Relaxed structures: F-43m ZnSe(110) on P21/c Ba3As14(010)

3 cells of ZnSe(110) on 1 of Ba3As14(010), with [1-1-2] along [100]; the film is strained by +3.0% and −0.5% in the plane and −0.6% along its normal. The learned potential PET-MAD placed the film on the substrate, for up to three pairs of terminations. DFT then relaxed up to 6 Å on each side of the interface, with the rest of the substrate held and the rest of the film rigid, and the same atoms of each slab alone.

The interface (56 As, 12 Ba, 30 Se and 30 Zn atoms), relaxed in r2SCAN+rVV10:
128
Lattice="6.8782 0 0 -0.0321 10.0673 0 0 0 60.48" pbc="T T F"
As 1.077 8.619 6.52
As 2.746 7.128 7.468
As 1.454 5.113 7.9
As 6.264 8.39 8.143
Ba 1.793 0.874 8.677
As 6.52 6.113 9.065
As 2.905 8.13 9.714
As 6.079 1.896 10.416
As 0.6 8.009 10.367
Ba 3.466 5.042 10.542
As 3.862 1.777 11.257
As 0.4 3.762 11.541
As 0.667 1.395 12.394
Ba 4.742 8.783 12.576
As 5.676 4.774 12.993
As 4.279 2.815 13.43
As 2.549 6.353 13.475
As 6.004 1.319 14.245
As 0.823 7.849 14.289
As 2.221 9.808 14.727
Ba 1.319 3.749 15.144
As 4.092 6.428 15.326
As 3.797 8.79 16.202
As 0.427 6.801 16.463
As 4.18 3.163 17.231
Ba 0 0 17.28
As 2.666 6.904 17.33
As 6.419 3.266 18.097
As 3.049 1.278 18.359
As 2.754 3.639 19.234
Ba 5.527 6.318 19.416
As 4.625 0.26 19.834
As 6.023 2.218 20.271
As 0.842 8.748 20.316
As 4.297 3.714 21.086
As 2.567 7.252 21.13
As 1.17 5.293 21.567
Ba 2.104 1.285 21.985
As 6.177 8.673 22.167
As 6.472 6.311 23.043
As 2.964 8.3 23.304
As 6.121 1.871 24.072
Ba 3.423 5.034 24.121
As 0.725 8.197 24.17
As 3.882 1.768 24.938
As 0.374 3.756 25.199
As 0.669 1.394 26.075
Ba 4.742 8.783 26.257
As 5.676 4.774 26.675
As 4.279 2.815 27.112
As 2.549 6.353 27.156
As 6.004 1.319 27.926
As 0.823 7.849 27.971
As 2.221 9.808 28.408
Ba 1.271 3.813 28.831
As 4.082 6.335 28.988
As 3.829 8.706 29.838
As 0.415 6.95 30.17
As 3.723 2.324 30.814
As 2.641 6.856 30.966
Ba 6.779 0.312 31.149
As 5.782 3.591 31.271
As 3.182 0.29 32.266
As 2.201 2.547 32.721
Ba 5.377 6.431 32.82
As 5.927 2.903 33.595
As 4.8 9.473 33.708
As 3.729 3.822 34.109
Se 1.438 9.786 35.705
Zn 3.871 0.18 35.769
Zn 6.274 3.978 35.884
Se 6.18 6.404 35.922
Se 3.989 2.777 36.261
Zn 1.349 7.544 36.378
Zn 0.478 0.469 37.767
Se 0.451 2.969 37.849
Se 2.765 6.349 37.899
Zn 5.056 7.243 37.918
Se 5.002 9.684 37.877
Zn 2.674 3.89 37.983
Zn 6.178 3.831 39.842
Se 1.541 9.694 39.833
Zn 3.875 0.464 39.85
Se 3.887 2.957 39.892
Se 6.178 6.308 39.879
Zn 1.577 7.225 39.887
Zn 0.442 0.472 41.841
Se 0.434 2.956 41.84
Zn 2.724 3.827 41.841
Se 2.716 6.311 41.84
Zn 5.006 7.183 41.841
Se 4.998 9.667 41.84
Zn 3.881 0.472 43.824
Se 3.873 2.956 43.823
Zn 6.163 3.827 43.824
Se 6.155 6.311 43.823
Zn 1.567 7.183 43.824
Se 1.559 9.667 43.823
Zn 0.442 0.472 45.807
Se 0.434 2.956 45.807
Zn 2.724 3.827 45.807
Se 2.716 6.311 45.807
Zn 5.006 7.183 45.807
Se 4.998 9.667 45.807
Zn 3.881 0.472 47.79
Se 3.873 2.956 47.79
Zn 6.163 3.827 47.79
Se 6.155 6.311 47.79
Zn 1.567 7.183 47.79
Se 1.559 9.667 47.79
Zn 0.434 0.479 49.748
Zn 2.716 3.834 49.748
Zn 4.999 7.19 49.748
Se 0.421 2.965 49.785
Se 2.703 6.32 49.785
Se 4.985 9.676 49.785
Se 3.871 2.954 51.739
Se 6.153 6.31 51.739
Se 1.557 9.666 51.739
Zn 3.882 0.465 51.821
Zn 6.164 3.821 51.821
Zn 1.568 7.176 51.821
Zn 0.112 0.735 53.251
Zn 2.394 4.09 53.251
Zn 4.676 7.446 53.251
Se 0.341 3.034 53.868
Se 2.623 6.389 53.868
Se 4.905 9.745 53.868

The strained slab of F-43m ZnSe(110) alone (30 Se and 30 Zn atoms), relaxed in r2SCAN+rVV10:
60
Lattice="6.8782 0 0 -0.0321 10.0673 0 0 0 32" pbc="T T F"
Se 3.735 2.915 6.948
Se 6.016 6.272 6.946
Se 1.422 9.627 6.948
Zn 3.504 0.617 7.566
Zn 5.785 3.974 7.567
Zn 1.188 7.328 7.565
Zn 0.399 0.35 8.994
Zn 2.681 3.706 8.994
Zn 4.963 7.062 8.994
Se 0.387 2.838 9.079
Se 2.669 6.194 9.078
Se 4.95 9.55 9.079
Se 3.812 2.852 11.031
Se 6.094 6.206 11.032
Se 1.498 9.562 11.031
Zn 3.828 0.366 11.068
Zn 6.111 3.721 11.068
Zn 1.514 7.076 11.067
Zn 0.396 0.355 13.027
Se 0.388 2.839 13.026
Zn 2.679 3.711 13.027
Se 2.67 6.195 13.026
Zn 4.961 7.067 13.027
Se 4.952 9.551 13.026
Zn 3.836 0.355 15.01
Se 3.827 2.839 15.009
Zn 6.118 3.711 15.01
Se 6.109 6.195 15.009
Zn 1.522 7.067 15.01
Se 1.513 9.551 15.009
Zn 0.396 0.355 16.993
Se 0.388 2.839 16.992
Zn 2.679 3.711 16.993
Se 2.67 6.195 16.992
Zn 4.961 7.067 16.993
Se 4.952 9.551 16.992
Zn 3.836 0.355 18.976
Se 3.827 2.839 18.976
Zn 6.118 3.711 18.976
Se 6.109 6.195 18.976
Zn 1.522 7.067 18.976
Se 1.513 9.551 18.976
Zn 0.389 0.362 20.934
Zn 2.671 3.718 20.934
Zn 4.953 7.074 20.934
Se 0.375 2.848 20.971
Se 2.657 6.204 20.971
Se 4.939 9.56 20.971
Se 3.825 2.838 22.924
Se 6.107 6.194 22.924
Se 1.511 9.55 22.924
Zn 3.836 0.348 23.007
Zn 6.119 3.704 23.007
Zn 1.522 7.06 23.007
Zn 0.067 0.618 24.437
Zn 2.349 3.974 24.437
Zn 4.631 7.33 24.437
Se 0.295 2.917 25.054
Se 2.578 6.273 25.054
Se 4.86 9.629 25.054
